Relaxed structures from a DFT study of Te on Si's site at the stacking fault (4,1) on (0001) in SiC (P63mc); 4H polytype

They can include metastable forms, forms that only their symmetry keeps from distorting, and reference structures, such as a clean host or a free molecule. Many lattices were held, and may come from another functional. Learned potentials proposed many of the starting structures, and made any amorphous part.

A periodic cell with the fault and a point defect at one site (108 C, 107 Si and 1 Te atoms), relaxed in r2SCAN:
216
Lattice="9.2277 -5.3276 0 0 10.6552 0 0 0 22.6585" pbc="T T T"
Si 4.615 -2.665 -0.001
Si 7.691 -2.664 -0.001
Si 0.001 -0.001 -0.001
Si 3.077 -0.001 0
Si 6.154 -0.002 -0.002
Si 1.539 2.663 -0.001
Si 4.615 2.663 -0.001
Si 7.692 2.663 0
Si 0.001 5.327 0
Si 3.076 5.326 -0.002
Si 6.153 5.327 0
Si 1.539 7.991 0
C 7.691 -2.666 1.891
C 3.078 -0.003 1.891
C 6.155 -0.005 1.887
C 1.539 2.661 1.891
C 4.616 2.66 1.889
C 7.691 2.66 1.891
C 0.001 5.325 1.892
C 3.075 5.323 1.887
C 6.152 5.325 1.891
C 1.539 7.988 1.891
C 4.614 7.988 1.889
C 0.001 10.652 1.891
Si 4.618 -0.891 2.509
Si 7.691 -0.891 2.514
Si 0.001 1.774 2.51
Si 3.078 1.773 2.512
Si 6.153 1.769 2.508
Si 1.539 4.436 2.514
Si 4.612 4.436 2.509
Si 7.69 4.436 2.511
Si 0.001 7.1 2.514
Si 3.077 7.096 2.508
Si 6.152 7.101 2.512
Si 1.54 9.764 2.512
C 4.62 -0.894 4.392
C 7.692 -0.894 4.4
C 0.001 1.772 4.395
C 3.078 1.771 4.398
C 6.151 1.762 4.39
C 1.538 4.434 4.4
C 4.61 4.433 4.392
C 7.687 4.433 4.399
C 0.001 7.097 4.401
C 3.078 7.09 4.39
C 6.152 7.099 4.398
C 1.543 9.76 4.399
Si 6.155 -1.781 5.031
Si 1.54 0.886 5.02
Si 4.614 0.879 5.028
Si 7.689 0.881 5.03
Si 0.001 3.546 5.031
Si 3.074 3.546 5.03
Si 6.14 3.535 5.01
Si 1.541 6.209 5.03
Si 4.616 6.206 5.028
Si 7.69 6.214 5.02
Si 0.001 8.872 5.024
Si 3.09 8.862 5.01
C 6.159 -1.784 6.923
C 1.542 0.886 6.913
C 4.611 0.874 6.922
C 7.689 0.881 6.923
C 0.001 3.541 6.926
C 3.071 3.544 6.923
C 6.126 3.523 6.889
C 1.54 6.208 6.924
C 4.618 6.202 6.922
C 7.688 6.213 6.913
C 0 8.879 6.925
C 3.103 8.851 6.89
Si 1.584 -0.898 7.471
Si 4.622 -0.9 7.547
Si 0.001 1.763 7.54
Si 3.079 1.769 7.549
Si 6.147 1.76 7.549
Si 4.607 4.427 7.547
Si 7.645 4.43 7.472
Si 0.001 7.094 7.546
Si 3.082 7.087 7.549
Si 6.151 7.096 7.549
Si 7.694 -0.895 7.554
Si 1.535 4.432 7.554
C 1.775 -0.948 9.313
C 7.455 4.38 9.313
C 6.148 -3.55 9.438
C 4.653 -0.901 9.439
C 7.699 -0.894 9.443
C 0 1.795 9.436
C 3.081 1.778 9.439
C 6.142 1.754 9.439
C 1.53 4.433 9.443
C 4.576 4.427 9.439
C 0.001 7.099 9.426
C 3.087 7.081 9.44
Si 4.615 -2.666 10.072
Si 7.678 -2.663 10.081
Si 3.16 0.019 10.059
Si 6.168 -0.012 10.072
Si 7.682 2.638 10.074
Si 1.551 2.664 10.08
Si 4.614 2.662 10.072
Si 0.001 5.324 10.066
Si 3.06 5.316 10.072
Si 6.07 5.347 10.059
Si 1.547 7.966 10.074
Te 0.001 10.346 10.183
C 4.616 -2.654 11.96
C 7.685 -2.644 11.967
C 3.074 0.013 11.957
C 6.153 0.009 11.961
C 1.545 2.683 11.967
C 4.614 2.674 11.96
C 7.677 2.677 11.967
C 0.001 5.342 11.959
C 3.076 5.337 11.96
C 6.156 5.341 11.957
C 1.553 8.005 11.966
C 0.001 0.095 12.229
Si 3.082 -1.769 12.593
Si 6.146 -1.76 12.588
Si 4.622 0.902 12.59
Si 7.686 0.9 12.592
Si 0.001 3.563 12.592
Si 3.083 3.568 12.588
Si 6.148 3.56 12.593
Si 1.544 6.227 12.592
Si 4.607 6.229 12.59
Si 0.001 8.871 12.601
Si 7.65 -4.382 12.655
Si 1.579 0.945 12.655
C 7.668 -4.424 14.521
C 3.078 -1.765 14.48
C 6.15 -1.767 14.479
C 1.562 0.904 14.521
C 4.619 0.898 14.478
C 7.693 0.894 14.479
C 0.001 3.558 14.479
C 3.08 3.56 14.48
C 6.152 3.563 14.48
C 1.536 6.222 14.479
C 4.611 6.226 14.478
C 0.001 8.878 14.496
Si 6.137 -3.538 15.13
Si 1.542 -0.882 15.119
Si 4.614 -0.877 15.111
Si 7.69 -0.881 15.109
Si 0.001 1.785 15.117
Si 3.092 1.789 15.13
Si 6.157 1.785 15.106
Si 1.539 4.447 15.109
Si 7.688 4.445 15.119
Si 4.616 4.451 15.111
Si 0.001 7.107 15.118
Si 3.073 7.112 15.106
C 6.146 -3.542 17.015
C 1.54 -0.883 17.008
C 4.614 -0.88 17.003
C 7.69 -0.884 17.002
C 0.001 1.782 17.007
C 3.084 1.786 17.015
C 6.155 1.781 17
C 1.54 4.444 17.002
C 4.616 4.447 17.003
C 7.69 4.444 17.008
C 0.001 7.105 17.007
C 3.075 7.109 17
Si 7.689 -4.434 17.633
Si 3.077 -1.771 17.631
Si 6.151 -1.768 17.634
Si 1.541 0.894 17.633
Si 4.619 0.894 17.634
Si 7.691 0.892 17.631
Si 0.001 3.557 17.631
Si 3.079 3.56 17.634
Si 6.153 3.557 17.631
Si 1.539 6.219 17.631
Si 4.611 6.222 17.634
Si 0.001 8.883 17.633
C 7.691 -4.437 19.523
C 3.078 -1.774 19.523
C 6.153 -1.772 19.524
C 1.54 0.89 19.524
C 4.617 0.89 19.524
C 7.691 0.89 19.522
C 0.001 3.555 19.522
C 3.077 3.555 19.524
C 6.152 3.554 19.522
C 1.54 6.217 19.522
C 4.614 6.217 19.524
C 0.001 8.881 19.524
Si 6.153 -3.55 20.144
Si 1.54 -0.886 20.144
Si 4.615 -0.886 20.146
Si 7.692 -0.886 20.145
Si 0.001 1.778 20.144
Si 3.078 1.778 20.145
Si 6.154 1.778 20.145
Si 1.539 4.442 20.145
Si 4.615 4.442 20.146
Si 7.691 4.441 20.145
Si 0.001 7.105 20.144
Si 3.077 7.105 20.145
C 6.153 -3.552 22.029
C 1.539 -0.888 22.03
C 4.615 -0.888 22.03
C 7.692 -0.888 22.029
C 0.001 1.776 22.03
C 3.077 1.776 22.029
C 6.154 1.775 22.029
C 1.538 4.439 22.029
C 4.615 4.439 22.03
C 7.691 4.439 22.03
C 0.001 7.103 22.03
C 3.077 7.103 22.03

A periodic cell with the fault and a point defect at one site (108 C, 107 Si and 1 Te atoms), relaxed in r2SCAN:
216
Lattice="9.2277 -5.3276 0 0 10.6552 0 0 0 22.6585" pbc="T T T"
C 7.69 -2.665 1.891
C 3.076 -0.002 1.89
C 6.152 -0.001 1.888
C 1.538 2.662 1.891
C 4.614 2.662 1.89
C 7.69 2.662 1.891
C 0 5.326 1.89
C 3.077 5.326 1.888
C 6.152 5.326 1.891
C 1.538 7.989 1.89
C 4.614 7.99 1.89
C 0 10.654 1.892
Si 4.616 -0.889 2.509
Si 7.689 -0.888 2.509
Si 0.001 1.775 2.51
Si 3.077 1.775 2.51
Si 6.152 1.773 2.51
Si 1.54 4.439 2.509
Si 4.613 4.438 2.51
Si 7.69 4.438 2.51
Si 0.001 7.102 2.511
Si 3.077 7.101 2.509
Si 6.152 7.102 2.511
Si 1.539 9.765 2.51
C 6.154 -3.552 4.4
C 1.542 -0.889 4.4
C 4.62 -0.888 4.396
C 7.691 -0.885 4.396
C 0.002 1.778 4.401
C 3.079 1.776 4.399
C 6.153 1.773 4.397
C 1.542 4.442 4.396
C 4.614 4.44 4.397
C 7.69 4.438 4.401
C 0.002 7.103 4.4
C 3.08 7.1 4.396
Si 7.691 -4.439 5.024
Si 3.088 -1.781 5.019
Si 6.157 -1.775 5.03
Si 1.544 0.89 5.021
Si 4.617 0.886 5.03
Si 7.691 0.889 5.031
Si 6.146 3.547 5.021
Si 0.003 3.562 5.019
Si 3.077 3.553 5.03
Si 1.542 6.217 5.03
Si 4.617 6.214 5.031
Si 0.003 8.877 5.023
C 7.695 -4.438 6.927
C 3.098 -1.783 6.909
C 6.162 -1.775 6.923
C 1.546 0.891 6.922
C 4.617 0.886 6.923
C 7.693 0.893 6.924
C 6.141 3.544 6.913
C 0.006 3.573 6.909
C 3.077 3.554 6.923
C 1.545 6.221 6.923
C 4.622 6.214 6.924
C 0.005 8.881 6.926
Si 1.568 -0.898 7.488
Si 0.007 1.804 7.488
Si 7.671 4.427 7.494
Si 6.153 -3.548 7.553
Si 4.627 -0.888 7.551
Si 7.693 -0.88 7.55
Si 3.087 1.781 7.552
Si 6.152 1.77 7.552
Si 1.546 4.449 7.551
Si 4.61 4.44 7.552
Si 0.005 7.1 7.553
Si 3.086 7.1 7.551
C 6.16 -3.552 9.44
C 1.684 -0.957 9.382
C 4.639 -0.894 9.437
C 7.696 -0.869 9.436
C 3.083 1.779 9.437
C 6.141 1.762 9.438
C 0.015 1.935 9.381
C 4.598 4.435 9.438
C 7.55 4.357 9.394
C 1.546 4.463 9.437
C 0.005 7.109 9.44
C 3.097 7.097 9.436
Si 4.62 -2.663 10.076
Si 7.651 -2.615 10.082
Te 0.003 0.001 10.079
Si 3.147 0.019 10.082
Si 6.158 -0.001 10.075
Si 7.671 2.597 10.086
Si 1.591 2.714 10.082
Si 4.619 2.665 10.075
Si 0.005 5.33 10.076
Si 3.079 5.331 10.076
Si 6.086 5.343 10.087
Si 1.562 7.932 10.082
C 4.614 -2.665 11.959
C 7.691 -2.664 11.96
C 3.078 -0.003 11.959
C 6.152 -0.003 11.958
C 1.538 2.665 11.959
C 4.614 2.662 11.958
C 7.686 2.659 11.962
C 0 5.326 11.959
C 3.075 5.327 11.958
C 6.147 5.325 11.963
C 1.539 7.991 11.96
C 9.221 5.322 12.128
Si 6.144 -1.773 12.59
Si 1.582 0.912 12.626
Si 4.621 0.888 12.589
Si 7.687 0.875 12.59
Si 6.146 3.547 12.591
Si 9.224 3.493 12.63
Si 0 3.555 12.591
Si 3.081 3.556 12.589
Si 1.538 6.205 12.59
Si 4.603 6.217 12.59
Si 7.639 6.239 12.63
Si 3.079 8.876 12.59
C 6.146 -1.78 14.475
C 9.223 -1.781 14.475
C 1.538 0.886 14.492
C 4.61 0.885 14.475
C 7.685 0.881 14.476
C 3.072 3.547 14.475
C 6.146 3.547 14.476
C 9.222 3.538 14.496
C 1.533 6.21 14.475
C 4.607 6.213 14.476
C 7.676 6.216 14.496
C 3.07 8.875 14.474
Si 9.221 -3.551 15.11
Si 4.608 -0.891 15.102
Si 7.684 -0.894 15.103
Si 3.079 1.776 15.112
Si 6.148 1.771 15.103
Si 9.222 1.76 15.114
Si 1.534 4.434 15.102
Si 4.609 4.436 15.103
Si 7.679 4.432 15.11
Si 3.069 7.099 15.103
Si 6.137 7.104 15.114
Si 1.537 9.759 15.11
C 9.221 -3.557 17
C 4.607 -0.892 16.997
C 7.683 -0.894 16.998
C 3.072 1.772 17.002
C 6.147 1.77 16.997
C 9.221 1.767 17.003
C 1.532 4.434 16.997
C 4.608 4.435 16.997
C 7.683 4.434 17.001
C 3.069 7.098 16.998
C 6.143 7.1 17.004
C 1.532 9.762 17
Si 6.145 -1.779 17.627
Si 9.222 -1.78 17.626
Si 1.533 0.883 17.626
Si 4.61 0.883 17.626
Si 7.683 0.881 17.627
Si 3.071 3.548 17.626
Si 6.145 3.546 17.625
Si 9.222 3.545 17.627
Si 1.533 6.209 17.626
Si 4.606 6.211 17.627
Si 7.683 6.211 17.627
Si 3.071 8.874 17.625
C 6.148 -1.779 19.519
C 9.224 -1.779 19.519
C 1.534 0.884 19.519
C 4.611 0.884 19.519
C 7.686 0.884 19.519
C 3.072 3.548 19.519
C 6.148 3.548 19.519
C 9.224 3.548 19.519
C 1.535 6.211 19.519
C 4.61 6.211 19.519
C 7.686 6.212 19.519
C 3.073 8.875 19.519
Si 9.224 -3.555 20.14
Si 4.61 -0.892 20.14
Si 7.686 -0.892 20.14
Si 3.073 1.772 20.14
Si 6.148 1.772 20.14
Si 9.224 1.772 20.14
Si 1.535 4.436 20.14
Si 4.611 4.436 20.14
Si 7.686 4.436 20.14
Si 3.073 7.1 20.14
Si 6.148 7.1 20.14
Si 1.535 9.763 20.14
C 9.227 -3.554 22.028
C 4.613 -0.89 22.027
C 7.689 -0.891 22.027
C 3.075 1.773 22.027
C 6.151 1.774 22.027
C 9.227 1.773 22.027
C 1.537 4.437 22.027
C 4.613 4.437 22.027
C 7.689 4.437 22.028
C 3.075 7.101 22.027
C 6.151 7.101 22.028
C 1.537 9.765 22.028
Si 7.689 -2.666 22.655
Si 3.075 -0.002 22.655
Si 6.151 -0.002 22.654
Si 1.537 2.661 22.655
Si 4.613 2.661 22.655
Si 7.689 2.661 22.655
Si -0.001 5.325 22.655
Si 3.075 5.325 22.654
Si 6.151 5.325 22.655
Si 1.537 7.989 22.655
Si 4.613 7.989 22.655
Si -0.001 10.653 22.655

A periodic cell with the fault and a point defect at one site (108 C, 107 Si and 1 Te atoms), relaxed in r2SCAN:
216
Lattice="9.2277 -5.3276 0 0 10.6552 0 0 0 22.6585" pbc="T T T"
Si 7.68 -2.666 0.014
Si 3.069 -0.007 0.014
Si 6.146 -0.004 0.011
Si 9.219 -0.003 0.012
Si 1.529 2.66 0.014
Si 4.609 2.66 0.012
Si 7.686 2.661 0.011
Si 3.07 5.323 0.011
Si 6.149 5.324 0.011
Si 9.221 5.323 0.011
Si 1.532 7.982 0.014
Si 4.608 7.983 0.012
C 7.685 -2.665 1.902
C 3.073 -0.003 1.902
C 6.149 -0.002 1.9
C 9.223 -0.002 1.901
C 1.534 2.662 1.902
C 4.611 2.662 1.901
C 7.688 2.662 1.9
C 3.074 5.325 1.9
C 6.15 5.326 1.9
C 9.224 5.325 1.9
C 1.535 7.986 1.902
C 4.611 7.987 1.901
Si 9.224 -3.554 2.523
Si 4.612 -0.891 2.522
Si 7.687 -0.889 2.524
Si 3.073 1.774 2.523
Si 6.15 1.774 2.523
Si 9.225 1.774 2.524
Si 1.535 4.438 2.523
Si 4.612 4.438 2.523
Si 7.688 4.438 2.523
Si 3.074 7.1 2.524
Si 6.149 7.101 2.524
Si 1.535 9.764 2.523
C 6.152 -3.553 4.406
C 1.538 -0.889 4.405
C 4.615 -0.888 4.405
C 7.69 -0.888 4.406
C 0 1.775 4.405
C 3.076 1.775 4.406
C 6.153 1.776 4.406
C 1.539 4.44 4.405
C 4.615 4.44 4.406
C 7.69 4.439 4.406
C 0 7.103 4.407
C 3.077 7.103 4.406
Si 7.69 -4.44 5.036
Si 3.077 -1.775 5.033
Si 6.153 -1.777 5.036
Si 1.539 0.888 5.035
Si 4.616 0.888 5.035
Si 7.691 0.888 5.037
Si 0.002 3.551 5.033
Si 3.077 3.552 5.035
Si 6.154 3.552 5.036
Si 1.539 6.216 5.036
Si 4.615 6.216 5.037
Si 0 8.879 5.037
C 7.693 -4.439 6.926
C 3.08 -1.77 6.92
C 6.157 -1.775 6.924
C 1.542 0.889 6.924
C 4.619 0.89 6.924
C 7.695 0.889 6.926
C 0.007 3.551 6.92
C 3.081 3.554 6.924
C 6.157 3.554 6.925
C 1.542 6.218 6.924
C 4.618 6.218 6.926
C 0.003 8.88 6.926
Si 1.541 -0.886 7.546
Si 4.619 -0.886 7.545
Si 7.7 -0.89 7.542
Si 0.004 1.776 7.546
Si 3.081 1.778 7.545
Si 6.157 1.779 7.547
Si 1.543 4.442 7.546
Si 4.62 4.441 7.547
Si 3.08 7.112 7.543
Si 6.156 -3.549 7.55
Si 7.694 4.442 7.552
Si 0.005 7.105 7.55
C 6.159 -3.547 9.436
C 1.542 -0.885 9.43
C 4.625 -0.882 9.429
C 7.709 -0.892 9.422
C 0.006 1.777 9.43
C 3.083 1.779 9.429
C 6.161 1.78 9.431
C 1.549 4.445 9.429
C 4.623 4.444 9.431
C 7.697 4.443 9.439
C 0.008 7.106 9.436
C 3.083 7.121 9.422
Si 3.08 0.001 10.048
Si 6.179 -0.002 10.037
Si 1.542 2.665 10.048
Si 3.089 5.35 10.037
Si 4.622 -2.656 10.059
Si 7.7 -2.663 10.059
Si 0.009 0.004 10.062
Si 4.622 2.667 10.052
Si 7.699 2.665 10.063
Si 0.012 5.329 10.059
Si 6.159 5.333 10.063
Si 1.545 7.998 10.059
C 4.626 -2.651 11.949
C 7.704 -2.665 11.948
C 3.083 -0.003 11.932
C 6.198 -0.008 11.906
C 1.54 2.669 11.932
C 4.615 2.663 11.949
C 0.018 5.33 11.949
C 3.093 5.37 11.907
C 1.545 8.003 11.948
C 0.014 0.007 11.953
C 7.701 2.668 11.95
C 6.162 5.333 11.95
Si 4.651 0.846 12.49
Si 3.059 3.603 12.49
Si 7.702 -4.439 12.578
Si 3.087 -1.771 12.576
Si 6.169 -1.774 12.571
Si 1.558 0.898 12.56
Si 7.709 0.891 12.57
Si 0.011 3.557 12.575
Si 6.163 3.557 12.57
Si 1.549 6.228 12.571
Si 4.628 6.229 12.57
Si 0.008 8.888 12.579
C 4.793 0.684 14.316
C 2.99 3.807 14.316
C 6.155 3.552 14.45
C 7.708 -4.445 14.47
C 6.189 -1.813 14.467
C 9.223 -1.774 14.47
C 1.538 0.887 14.463
C 7.713 0.89 14.466
C 4.628 6.233 14.466
C 1.525 6.264 14.467
C 0.005 8.896 14.47
C 3.076 8.872 14.47
Si 4.646 -0.975 15.081
Si 1.548 -0.89 15.111
Si 7.692 -0.889 15.1
Si 0.004 1.784 15.111
Si 6.163 1.773 15.092
Si 9.227 1.799 15.097
Si 4.618 4.449 15.092
Si 7.692 4.44 15.09
Si 1.48 4.509 15.081
Si 3.078 7.104 15.099
Si 6.173 7.089 15.097
Te 3.368 1.943 15.189
C 9.218 -3.559 17.008
C 4.606 -0.897 16.99
C 7.683 -0.896 16.998
C 6.133 1.755 16.996
C 9.216 1.772 16.995
C 1.528 4.436 16.99
C 4.588 4.432 16.996
C 7.676 4.431 16.992
C 3.067 7.099 16.998
C 6.144 7.094 16.995
C 1.527 9.76 17.008
C 3.02 1.742 17.254
Si 6.147 -1.787 17.627
Si 9.218 -1.781 17.633
Si 7.682 0.878 17.629
Si 6.134 3.54 17.62
Si 9.212 3.541 17.629
Si 1.527 6.215 17.628
Si 4.603 6.212 17.629
Si 7.673 6.206 17.629
Si 3.067 8.872 17.633
Si 1.475 0.85 17.7
Si 4.628 0.853 17.697
Si 3.054 3.579 17.697
C 6.144 -1.784 19.523
C 9.221 -1.784 19.528
C 7.682 0.88 19.525
C 6.138 3.542 19.52
C 9.215 3.542 19.524
C 1.528 6.211 19.523
C 4.604 6.211 19.525
C 7.676 6.208 19.524
C 3.066 8.875 19.528
C 1.503 0.866 19.575
C 4.614 0.871 19.565
C 3.062 3.559 19.566
Si 9.218 1.769 20.15
Si 7.679 4.432 20.147
Si 6.142 7.097 20.15
Si 9.205 -3.559 20.169
Si 4.608 -0.905 20.166
Si 7.681 -0.895 20.15
Si 3.059 1.765 20.164
Si 6.151 1.77 20.161
Si 1.521 4.441 20.166
Si 4.61 4.44 20.161
Si 3.067 7.098 20.15
Si 1.522 9.749 20.169
C 9.215 -3.553 22.048
C 4.608 -0.898 22.045
C 7.682 -0.892 22.036
C 3.068 1.77 22.045
C 6.148 1.774 22.042
C 9.221 1.771 22.036
C 1.528 4.438 22.045
C 4.611 4.436 22.042
C 7.684 4.435 22.034
C 3.069 7.097 22.036
C 6.145 7.099 22.036
C 1.531 9.755 22.048

A periodic cell with the fault and a point defect at one site (108 C, 107 Si and 1 Te atoms), relaxed in r2SCAN:
216
Lattice="9.2277 -5.3276 0 0 10.6552 0 0 0 22.6585" pbc="T T T"
Si 7.685 -2.659 0.021
Si 0.002 0 0.014
Si 6.151 0 0.014
Si 9.221 0.001 0.021
Si 7.695 2.668 0.021
Si 3.077 5.325 0.014
Si 6.159 5.329 0.021
Si 1.541 7.984 0.021
Si 4.612 7.984 0.021
C 7.686 -2.661 1.91
C 0 -0.001 1.905
C 3.076 0.001 1.896
C 6.152 -0.001 1.904
C 9.223 0.002 1.91
C 1.539 2.663 1.896
C 4.613 2.662 1.896
C 7.695 2.667 1.91
C 3.076 5.327 1.904
C 6.158 5.329 1.91
C 1.539 7.985 1.91
C 4.614 7.985 1.91
Si 6.152 -3.552 2.527
Si 1.541 -0.888 2.516
Si 4.611 -0.888 2.516
Si 7.687 -0.887 2.526
Si 0.002 1.778 2.516
Si 3.076 1.775 2.514
Si 6.15 1.778 2.516
Si 1.537 4.436 2.516
Si 4.615 4.436 2.516
Si 7.693 4.441 2.526
Si 0 7.103 2.527
Si 3.076 7.099 2.526
C 6.152 -3.553 4.411
C 1.538 -0.889 4.405
C 4.614 -0.889 4.405
C 7.689 -0.888 4.411
C 0 1.775 4.405
C 3.076 1.775 4.405
C 6.152 1.775 4.405
C 1.538 4.439 4.405
C 4.614 4.439 4.405
C 7.691 4.439 4.411
C 0 7.103 4.411
C 3.076 7.102 4.411
Si 7.69 -4.44 5.032
Si 3.076 -1.775 5.029
Si 6.151 -1.777 5.032
Si 1.539 0.887 5.028
Si 4.613 0.888 5.028
Si 7.69 0.888 5.032
Si 0.001 3.551 5.029
Si 3.076 3.551 5.028
Si 6.151 3.551 5.029
Si 1.538 6.214 5.032
Si 4.614 6.214 5.032
Si 0.001 8.879 5.033
C 3.076 -1.774 6.92
C 6.153 -1.777 6.925
C 1.538 0.887 6.922
C 4.615 0.887 6.922
C 7.691 0.886 6.925
C 0.002 3.55 6.92
C 6.15 3.55 6.92
C 3.076 3.552 6.922
C 1.538 6.216 6.925
C 4.614 6.216 6.925
C 7.689 6.214 6.925
C -0.001 8.878 6.925
Si 6.152 -3.553 7.545
Si 4.615 -0.889 7.538
Si 7.694 -0.891 7.538
Si 0 1.775 7.538
Si 3.076 1.775 7.536
Si 6.153 1.775 7.538
Si 1.538 4.44 7.538
Si 4.614 4.439 7.538
Si 7.686 4.436 7.538
Si 0 7.103 7.545
Si 3.076 7.107 7.538
Si 1.538 9.766 7.538
C 6.152 -3.553 9.436
C 9.227 -3.555 9.426
C 4.617 -0.889 9.426
C 7.699 -0.894 9.423
C 3.076 1.775 9.425
C 6.154 1.773 9.426
C 1.54 4.442 9.426
C 4.613 4.442 9.426
C 7.681 4.434 9.424
C 0.001 7.103 9.436
C 3.076 7.113 9.423
C 1.536 9.766 9.426
Si 3.077 -0.004 10.038
Si 6.165 -0.008 10.034
Si 1.536 2.665 10.038
Si 4.617 2.665 10.038
Si 3.077 5.341 10.034
Si 9.216 5.32 10.034
Si 4.615 -2.661 10.054
Si 7.693 -2.667 10.054
Si 7.688 2.661 10.054
Si 0.004 5.326 10.054
Si 6.149 5.326 10.054
Si 1.538 7.994 10.054
C 4.616 -2.659 11.947
C 7.695 -2.668 11.947
C 3.077 -0.003 11.929
C 6.175 -0.013 11.912
C 1.537 2.664 11.929
C 4.617 2.665 11.928
C 7.687 2.659 11.947
C 0.007 5.325 11.947
C 6.147 5.325 11.947
C 9.207 5.314 11.913
C 3.077 5.353 11.912
C 1.538 7.997 11.947
Si 1.514 0.873 12.494
Si 4.64 0.873 12.493
Si 3.077 3.58 12.493
Si 3.077 -1.775 12.571
Si 6.16 -1.779 12.566
Si 7.697 0.883 12.566
Si 9.222 3.548 12.566
Si 0.002 3.55 12.57
Si 6.152 3.55 12.57
Si 1.54 6.222 12.566
Si 4.614 6.222 12.566
Si 7.685 6.21 12.566
C 1.398 0.806 14.348
C 4.757 0.805 14.348
C 3.077 3.715 14.347
C 3.077 -1.765 14.467
C 6.171 -1.787 14.46
C 7.709 0.877 14.46
C 0.011 3.546 14.467
C 6.143 3.545 14.467
C 9.211 3.541 14.46
C 1.539 6.236 14.46
C 4.615 6.236 14.46
C 7.673 6.204 14.46
Si 6.153 -3.552 15.103
Si 9.183 -3.555 15.108
Si 4.641 -0.927 15.108
Si 7.699 -0.893 15.109
Te 3.078 1.776 15.133
Si 6.199 1.772 15.108
Si 7.683 4.434 15.109
Si 1.519 4.481 15.108
Si 4.635 4.481 15.108
Si 0.001 7.103 15.103
Si 3.077 7.112 15.109
Si 1.514 9.728 15.108
C 6.153 -3.552 16.992
C 1.539 -0.875 16.997
C 4.615 -0.875 16.997
C 7.695 -0.891 16.999
C 0.012 1.769 16.997
C 6.141 1.769 16.997
C 1.55 4.432 16.997
C 4.603 4.432 16.997
C 7.686 4.436 16.999
C 0.001 7.103 16.992
C 3.077 7.108 16.999
Si 3.077 -1.768 17.643
Si 6.154 -1.777 17.639
Si 7.692 0.886 17.639
Si 0.008 3.547 17.643
Si 6.145 3.547 17.643
Si 1.539 6.217 17.639
Si 4.615 6.217 17.639
Si 7.689 6.214 17.639
Si -0.001 8.878 17.639
C 3.076 1.775 17.745
Si 1.505 0.868 17.761
Si 4.648 0.868 17.761
Si 3.076 3.589 17.761
C 3.076 -1.765 19.536
C 6.162 -1.788 19.527
C 7.705 0.885 19.527
C 0.01 3.546 19.536
C 6.143 3.546 19.536
C 9.219 3.54 19.527
C 1.533 6.229 19.526
C 4.62 6.229 19.527
C 7.676 6.212 19.526
C 1.445 0.833 19.622
C 4.708 0.833 19.622
C 3.076 3.66 19.622
Si 3.076 1.775 19.957
Si 6.153 -3.552 20.155
Si 9.201 -3.561 20.193
Si 4.635 -0.907 20.193
Si 7.695 -0.891 20.154
Si 6.179 1.767 20.193
Si 7.686 4.437 20.154
Si 1.533 4.467 20.193
Si 4.62 4.466 20.193
Si 0.001 7.103 20.155
Si 3.076 7.108 20.154
Si 1.518 9.748 20.193
C 6.152 -3.552 22.043
C 7.687 -0.887 22.04
C 3.077 1.775 21.986
C 7.693 4.441 22.04
C 0.001 7.103 22.043
C 3.077 7.1 22.04
C 9.215 -3.545 22.063
C 4.615 -0.904 22.063
C 6.166 1.782 22.063
C 1.526 4.447 22.063
C 4.627 4.447 22.063
C 1.538 9.751 22.063
Si 3.076 0.017 22.651
Si 1.554 2.654 22.651
Si 4.599 2.654 22.651
